Relaxed surfaces of PtSbAs (Pca21)

Miller indices refer to the conventional cell with roughly a = 6.2 Å, b = 6.2 Å, c = 6.2 Å. A slab's termination, or an adsorbate's site, needn't be the most stable one. Unless it was free, the lattice is the bulk crystal's, which may come from another functional.

A (010) slab (8 As, 8 Pt and 8 Sb atoms), relaxed in r2SCAN:
24
Lattice="6.2653 0 0 0 6.2644 0 0 0 25.2333" pbc="T T F"
As 5.213 0.876 7.301
As 2.081 2.256 7.301
Pt 3.027 0.113 8.061
Pt 6.16 3.02 8.061
Sb 3.745 3.884 8.552
Sb 0.613 5.513 8.552
Sb 4.039 0.763 10.363
Sb 0.907 2.369 10.363
Pt 3.28 3.209 11.132
Pt 0.147 6.188 11.132
As 5.629 3.892 11.81
As 2.496 5.504 11.81
As 5.629 0.76 13.423
As 2.496 2.372 13.423
Pt 3.28 0.076 14.102
Pt 0.147 3.056 14.102
Sb 4.039 3.895 14.87
Sb 0.907 5.501 14.87
Sb 3.745 0.751 16.681
Sb 0.613 2.381 16.681
Pt 3.027 3.245 17.173
Pt 6.16 6.152 17.173
As 5.213 4.008 17.932
As 2.081 5.389 17.932

A (010) slab (8 As, 8 Pt and 8 Sb atoms), relaxed in r2SCAN:
24
Lattice="6.2653 0 0 0 6.2644 0 0 0 25.1052" pbc="T T F"
Sb 4.129 0.851 7.195
Sb 0.996 2.281 7.195
Pt 3.266 3.163 8.192
Pt 0.133 6.234 8.192
As 5.609 3.89 8.553
As 2.476 5.507 8.553
As 5.271 0.794 10.217
As 2.139 2.338 10.217
Pt 2.975 0.044 10.912
Pt 6.107 3.088 10.912
Sb 3.684 3.867 11.683
Sb 0.551 5.53 11.683
Sb 3.684 0.734 13.422
Sb 0.551 2.398 13.422
Pt 2.975 3.176 14.194
Pt 6.107 6.22 14.194
As 5.271 3.927 14.888
As 2.139 5.47 14.888
As 5.609 0.757 16.552
As 2.476 2.375 16.552
Pt 3.266 0.03 16.914
Pt 0.133 3.102 16.914
Sb 4.129 3.983 17.91
Sb 0.996 5.414 17.91

A (100) slab (8 As, 8 Pt and 8 Sb atoms), relaxed in r2SCAN:
24
Lattice="6.2582 0 0 0 6.2653 0 0 0 25.2123" pbc="T T F"
Sb 0.582 0.808 7.206
As 3.64 2.215 7.306
Pt 4.49 0.041 8.094
Pt 1.535 3.086 8.181
Sb 5.309 3.852 8.545
As 2.213 5.473 8.599
Sb 5.614 0.756 10.316
As 2.532 2.332 10.299
Pt 1.791 6.258 10.993
Pt 4.769 3.159 11.089
Sb 0.998 3.857 11.755
As 4.076 5.496 11.782
As 4.076 2.363 13.43
Sb 0.998 0.725 13.457
Pt 4.769 0.026 14.123
Pt 1.791 3.126 14.219
Sb 5.614 3.889 14.896
As 2.532 5.465 14.914
As 2.213 2.34 16.613
Sb 5.309 0.719 16.667
Pt 1.535 6.219 17.031
Pt 4.49 3.174 17.118
As 3.64 5.348 17.906
Sb 0.582 3.94 18.006

A (001) slab (8 As, 8 Pt and 8 Sb atoms), relaxed in r2SCAN with the first 12 atoms held:
24
Lattice="6.2582 0 0 0 6.2644 0 0 0 25.1858" pbc="T T F"
As 2.348 2.364 10.273
As 3.911 5.497 10.273
Pt 1.64 0.051 11.061
Pt 4.618 3.184 11.061
Sb 5.413 0.739 11.781
Sb 0.846 3.872 11.781
As 2.348 0.768 13.405
As 3.911 3.9 13.405
Pt 1.64 3.081 14.193
Pt 4.618 6.213 14.193
Sb 5.413 2.393 14.913
Sb 0.846 5.525 14.913
As 2.46 1.149 7.283
As 3.799 4.281 7.283
Pt 4.565 0.178 8.121
Pt 1.693 3.311 8.121
Sb 5.421 2.626 8.546
Sb 0.838 5.758 8.546
As 2.332 2.686 16.621
As 3.926 5.818 16.621
Pt 1.612 0.372 17.113
Pt 4.646 3.504 17.113
Sb 5.505 1.195 18.033
Sb 0.753 4.328 18.033
